Relaxed structures from a DFT study of Ge on N's site in AlN (P63mc)

They can include metastable forms, forms that only their symmetry keeps from distorting, and reference structures, such as a clean host or a free molecule. Many lattices were held, and may come from another functional. Learned potentials proposed many of the starting structures, and made any amorphous part.

A supercell with the defect (80 Al, 1 Ge and 79 N atoms, charge -1), relaxed in r2SCAN:
160
Lattice="-12.4285 0 0 6.2142 -5.3817 9.9579 -1.5536 13.4542 0" pbc="T T T"
Al -12.424 1.797 0.011
Al -9.32 1.791 0.003
Al -6.222 1.802 0.017
Al -3.106 1.809 0.019
Al -7.776 4.486 0.003
Al -4.661 4.485 0.007
Al -1.547 4.486 0
Al -6.218 7.164 0.006
Al -3.105 7.164 0.006
Al -7.777 9.861 0.014
Al -1.543 9.86 0.014
Al -12.423 12.556 0.015
Al -9.326 12.555 0.017
N -10.873 4.414 1.771
N -9.263 7.21 1.77
N -0.057 7.209 1.768
N -10.869 -0.905 1.908
N -7.772 -0.905 1.91
N -4.656 -0.889 1.878
N -1.56 -0.9 1.875
N -9.319 1.782 1.896
N -6.222 1.799 1.911
N -3.106 1.807 1.911
N 0.004 1.784 1.901
N -7.781 4.49 1.906
N -4.662 4.482 1.906
N -1.54 4.491 1.904
N -6.211 7.17 1.895
N -3.111 7.171 1.895
N -10.875 9.847 1.902
N -7.766 9.868 1.903
N -4.662 9.869 1.875
N -1.554 9.866 1.903
Al -10.875 6.278 2.156
Al -10.872 0.889 2.492
Al -7.77 0.89 2.492
Al -4.66 0.902 2.479
Al -1.555 0.891 2.474
Al -9.341 3.586 2.494
Al -6.225 3.596 2.5
Al -3.097 3.6 2.501
Al 0.021 3.588 2.495
Al -7.783 6.294 2.495
Al -4.661 6.28 2.487
Al -1.538 6.295 2.494
Al -9.316 8.95 2.497
Al -0.006 8.949 2.499
Al -6.21 8.968 2.473
Al -3.111 8.969 2.475
Al -10.875 11.64 2.499
Al -7.758 11.662 2.475
Al -4.663 11.659 2.465
Al -1.561 11.661 2.474
N -9.32 -1.815 4.395
N -6.183 -1.763 4.375
N -3.116 -1.792 4.373
N -0.024 -1.762 4.375
N -7.745 0.855 4.387
N -4.657 0.914 4.381
N -1.583 0.87 4.374
N 1.556 0.862 4.393
N -9.277 3.464 4.389
N -0.043 3.468 4.39
N -6.222 3.592 4.396
N -3.099 3.601 4.396
N -7.66 6.297 4.391
N -4.661 6.279 4.379
N -1.662 6.302 4.39
Ge 1.553 6.271 4.388
N -6.196 8.978 4.382
N -3.125 8.984 4.386
N -9.246 9.065 4.394
N -0.076 9.065 4.398
Al -7.759 -0.927 4.963
Al -4.649 -0.873 4.966
Al -1.574 -0.899 4.963
Al 1.553 -0.924 4.977
Al -9.294 1.716 4.981
Al -0.027 1.717 4.975
Al -6.217 1.796 4.966
Al -3.104 1.808 4.963
Al -7.8 4.499 4.973
Al -4.662 4.492 4.964
Al -1.52 4.504 4.973
Al -6.162 7.186 4.986
Al -3.161 7.189 4.986
Al 1.554 9.83 4.985
Al -7.718 9.921 4.974
Al -4.664 9.877 4.971
Al -1.6 9.925 4.983
Al 1.554 4.19 5.095
Al -9.08 7.318 5.097
Al -0.241 7.32 5.099
N -6.195 -3.576 6.876
N -3.108 -3.591 6.87
N -0.019 -3.567 6.889
N 3.107 -3.595 6.894
N -7.767 -0.915 6.859
N -4.654 -0.891 6.869
N -1.558 -0.903 6.858
N 1.551 -0.909 6.88
N -6.217 1.792 6.87
N -3.104 1.799 6.868
N -0.005 1.764 6.874
N 3.112 1.763 6.878
N -7.779 4.488 6.878
N -4.661 4.495 6.86
N -1.542 4.492 6.879
N -6.196 7.179 6.889
N -3.125 7.182 6.89
N 1.554 4.374 6.982
N -9.233 7.227 6.985
N -0.087 7.231 6.987
Al 1.553 6.275 7.306
Al -6.213 -1.792 7.449
Al -3.1 -1.801 7.446
Al -7.769 0.874 7.446
Al -4.658 0.903 7.448
Al -1.555 0.881 7.448
Al -6.216 3.6 7.436
Al -3.106 3.604 7.436
Al -0.009 -1.784 7.478
Al 3.108 -1.799 7.468
Al 1.553 0.885 7.471
Al -0.023 3.553 7.504
Al 3.13 3.552 7.505
Al -7.736 6.272 7.511
Al -4.661 6.278 7.482
Al -1.584 6.275 7.512
Al -6.21 8.97 7.475
Al -3.111 8.972 7.479
Al -0.016 9.006 7.514
Al 3.123 9.002 7.511
N -6.229 -1.804 9.333
N -3.088 -1.81 9.331
N -1.54 0.88 9.331
N 4.646 0.88 9.33
N -6.211 3.608 9.324
N -3.109 3.609 9.325
N 1.552 6.276 9.305
N -4.659 -4.486 9.372
N -1.552 -4.488 9.377
N 1.551 -4.457 9.403
N 4.66 -4.463 9.398
N -0.004 -1.788 9.378
N 3.107 -1.786 9.371
N -4.659 0.896 9.351
N 1.553 0.893 9.369
N -0.02 3.572 9.391
N 3.127 3.572 9.391
N -7.751 6.27 9.397
N -4.661 6.276 9.379
N -1.57 6.271 9.399
Al -4.658 -0.936 9.877
Al -6.247 1.814 9.873
Al -3.073 1.815 9.874
Al 1.553 4.491 9.917
Al 0.011 7.173 9.92
Al 3.095 7.168 9.919
Al -4.661 4.476 9.956
